Relaxed structures: P4/nmm PrOCl(001) on Pn-3m SiC2N4(100)

5 cells of PrOCl(001) on 2 of SiC2N4(100), with [2-10] along [011]; the film is strained by +3.2% and +3.2% in the plane and −3.5% along its normal. The learned potential PET-MAD placed the film on the substrate, for up to three pairs of terminations. DFT then relaxed up to 6 Å on each side of the interface, with the rest of the substrate held and the rest of the film rigid, and the same atoms of each slab alone.

The interface (24 C, 30 Cl, 48 N, 30 O, 30 Pr and 12 Si atoms), relaxed in r2SCAN+rVV10:
174
Lattice="6.6394 6.6394 0 -6.6394 6.6394 0 0 0 51.84" pbc="T T F"
N -0.389 6.994 6.795
N 6.25 6.994 6.795
C -0.678 1.147 7.606
C -0.678 7.787 7.606
N -0.917 2.094 8.474
N -0.917 8.734 8.474
Si -2.165 2.384 9.425
Si -2.165 9.023 9.425
N -3.488 8.054 9.656
N 3.151 8.054 9.656
C -4.541 7.904 10.248
C 2.099 7.904 10.248
N -2.275 3.817 10.284
N -2.275 10.457 10.284
C -1.532 4.778 10.428
C -1.532 11.418 10.428
N -0.893 5.762 10.613
N 5.747 5.762 10.613
N 1.057 1.089 10.803
N 1.057 7.728 10.803
Si -6.585 6.684 11.684
Si 0.055 6.684 11.684
N -0.966 0.966 12.614
N -5.673 5.674 12.614
N 0.966 5.673 12.614
N -0.966 7.605 12.614
C -1.66 1.66 13.308
C -4.98 4.98 13.308
C 1.66 4.98 13.308
C -1.66 8.299 13.308
N -2.354 2.354 14.002
N -4.286 4.286 14.002
N 2.354 4.286 14.002
N -2.354 8.993 14.002
Si -3.32 3.32 14.967
Si 3.32 3.32 14.967
N 2.354 2.354 15.933
N -2.354 4.286 15.933
N 4.286 4.286 15.933
N 2.354 8.993 15.933
C 1.66 1.66 16.627
C -1.66 4.98 16.627
C 4.98 4.98 16.627
C 1.66 8.299 16.627
N 0.966 0.966 17.321
N -0.966 5.674 17.321
N 5.673 5.673 17.321
N 0.966 7.605 17.321
Si 0 0 18.287
Si 0 6.639 18.287
N -0.966 0.966 19.253
N -5.673 5.674 19.253
N 0.966 5.673 19.253
N -0.966 7.605 19.253
C -1.66 1.66 19.947
C -4.98 4.98 19.947
C 1.66 4.98 19.947
C -1.66 8.299 19.947
N -2.354 2.354 20.641
N -4.286 4.286 20.641
N 2.354 4.286 20.641
N -2.354 8.993 20.641
Si 3.005 9.646 21.499
Si -3.422 9.855 21.602
N 1.811 8.481 21.705
C 0.874 7.801 22.003
N -0.087 7.094 22.27
N -4.439 8.757 22.402
N -2.55 10.726 22.757
N -3.075 3.575 22.996
C -4.758 7.811 23.067
C -1.732 11.519 23.12
C -2.209 4.363 23.317
N 5.716 5.72 23.466
N -1.373 5.124 23.723
Si -0.073 6.181 23.715
N -5.067 6.84 23.731
N 1.42 5.508 23.975
Si 0.382 12.578 24.489
C 2.251 5.868 24.839
Cl -0.483 7.668 25.165
N 0.784 11.177 25.306
N 3.06 6.192 25.651
C 1.721 10.413 25.667
Cl -0.369 0.549 26.084
N 2.487 9.676 26.197
Cl -3.513 6.241 26.732
Cl 0.177 4.388 26.769
Cl -2.442 9.858 26.78
Pr -2.375 3.355 28.021
Pr 2.951 5.843 28.027
Pr 0.341 11.257 28.029
Pr 1.711 1.966 28.08
Pr -1.103 7.237 28.073
O 3.626 7.93 29.044
O 5 5.298 29.129
O 0.958 6.6 29.115
O -0.296 9.242 29.114
O -0.365 2.559 29.159
O -1.717 5.274 29.245
O -5.678 6.603 29.161
O 2.292 10.584 29.188
O 2.305 3.913 29.261
O -3.001 7.937 29.301
Pr 0.293 4.583 30.297
Pr 5.606 7.277 30.3
Pr 1.655 8.555 30.282
Pr -2.296 9.935 30.313
Pr -3.707 5.935 30.357
Cl 1.639 1.943 31.618
Cl -2.345 3.271 31.618
Cl 2.967 5.927 31.618
Cl -1.017 7.255 31.618
Cl 0.311 11.238 31.618
Cl 0.312 4.598 33.325
Cl -3.672 5.925 33.325
Cl 5.623 7.253 33.325
Cl 1.64 8.581 33.325
Cl -2.344 9.909 33.325
Pr 1.637 1.941 34.625
Pr -2.346 3.269 34.625
Pr 2.965 5.925 34.625
Pr -1.018 7.253 34.625
Pr 0.309 11.237 34.625
O -0.354 2.607 35.754
O 2.3 3.934 35.754
O -1.684 5.261 35.754
O 4.957 5.262 35.754
O -5.668 6.589 35.754
O 0.974 6.59 35.754
O -3.01 7.918 35.754
O 3.628 7.917 35.754
O -0.356 9.245 35.754
O 2.302 10.574 35.754
Pr 0.309 4.599 36.881
Pr -3.675 5.927 36.881
Pr 5.62 7.255 36.881
Pr 1.637 8.583 36.881
Pr -2.347 9.91 36.881
Cl 1.639 1.943 38.182
Cl -2.345 3.271 38.182
Cl 2.967 5.927 38.182
Cl -1.017 7.255 38.182
Cl 0.311 11.238 38.182
Cl 0.312 4.598 39.888
Cl -3.672 5.925 39.888
Cl 5.623 7.253 39.888
Cl 1.64 8.581 39.888
Cl -2.344 9.909 39.888
Pr 1.634 1.94 41.24
Pr -2.35 3.268 41.24
Pr 2.961 5.924 41.24
Pr -1.022 7.252 41.24
Pr 0.306 11.235 41.24
O -0.352 2.605 42.394
O 2.302 3.936 42.392
O -1.682 5.263 42.392
O 4.959 5.261 42.394
O -5.665 6.591 42.392
O 0.975 6.589 42.394
O -3.008 7.917 42.394
O 3.63 7.919 42.392
O -0.354 9.247 42.392
O 2.303 10.572 42.394
Pr 0.307 4.599 43.555
Pr -3.676 5.927 43.555
Pr 5.619 7.255 43.555
Pr 1.635 8.583 43.555
Pr -2.349 9.911 43.555
Cl 1.636 1.944 44.94
Cl -2.347 3.272 44.94
Cl 2.964 5.927 44.94
Cl -1.019 7.255 44.94
Cl 0.309 11.239 44.94

The strained slab of P4/nmm PrOCl(001) alone (30 Cl, 30 O and 30 Pr atoms), relaxed in r2SCAN+rVV10:
90
Lattice="6.6394 6.6394 0 -6.6394 6.6394 0 0 0 32" pbc="T T F"
Cl 0.303 4.566 6.905
Cl -3.68 5.894 6.905
Cl 5.615 7.222 6.905
Cl 1.631 8.55 6.905
Cl -2.352 9.878 6.905
Pr 1.631 1.911 8.286
Pr -2.353 3.239 8.286
Pr 2.958 5.895 8.286
Pr -1.025 7.222 8.286
Pr 0.303 11.206 8.286
O -0.361 2.575 9.422
O 2.295 3.903 9.422
O -1.689 5.231 9.422
O 4.95 5.231 9.422
O -5.673 6.558 9.422
O 0.967 6.558 9.422
O -3.017 7.886 9.422
O 3.623 7.886 9.422
O -0.361 9.214 9.422
O 2.295 10.542 9.422
Pr 0.303 4.567 10.554
Pr -3.681 5.895 10.554
Pr 5.614 7.222 10.554
Pr 1.631 8.55 10.554
Pr -2.353 9.878 10.554
Cl 1.631 1.911 11.863
Cl -2.352 3.239 11.863
Cl 2.959 5.895 11.863
Cl -1.025 7.223 11.863
Cl 0.303 11.206 11.863
Cl 0.304 4.566 13.57
Cl -3.679 5.893 13.57
Cl 5.616 7.221 13.57
Cl 1.632 8.549 13.57
Cl -2.352 9.877 13.57
Pr 1.63 1.909 14.87
Pr -2.354 3.237 14.87
Pr 2.958 5.893 14.87
Pr -1.026 7.221 14.87
Pr 0.302 11.204 14.87
O -0.362 2.574 15.999
O 2.292 3.901 15.999
O -1.691 5.229 15.999
O 4.95 5.23 15.999
O -5.675 6.557 15.999
O 0.966 6.558 15.999
O -3.018 7.886 15.999
O 3.62 7.885 15.999
O -0.364 9.213 15.999
O 2.294 10.542 15.999
Pr 0.301 4.567 17.126
Pr -3.682 5.895 17.126
Pr 5.613 7.223 17.126
Pr 1.629 8.55 17.126
Pr -2.355 9.878 17.126
Cl 1.631 1.911 18.427
Cl -2.352 3.239 18.427
Cl 2.959 5.895 18.427
Cl -1.025 7.223 18.427
Cl 0.303 11.206 18.427
Cl 0.304 4.566 20.134
Cl -3.679 5.893 20.134
Cl 5.616 7.221 20.134
Cl 1.632 8.549 20.134
Cl -2.352 9.877 20.134
Pr 1.626 1.908 21.485
Pr -2.358 3.236 21.485
Pr 2.954 5.892 21.485
Pr -1.03 7.22 21.485
Pr 0.298 11.203 21.485
O -0.36 2.573 22.639
O 2.294 3.904 22.637
O -1.689 5.231 22.637
O 4.952 5.229 22.639
O -5.673 6.559 22.637
O 0.968 6.557 22.639
O -3.016 7.885 22.639
O 3.622 7.887 22.637
O -0.362 9.215 22.637
O 2.296 10.54 22.639
Pr 0.299 4.567 23.8
Pr -3.684 5.895 23.8
Pr 5.611 7.223 23.8
Pr 1.627 8.551 23.8
Pr -2.356 9.879 23.8
Cl 1.629 1.912 25.185
Cl -2.355 3.24 25.185
Cl 2.957 5.895 25.185
Cl -1.027 7.223 25.185
Cl 0.301 11.207 25.185
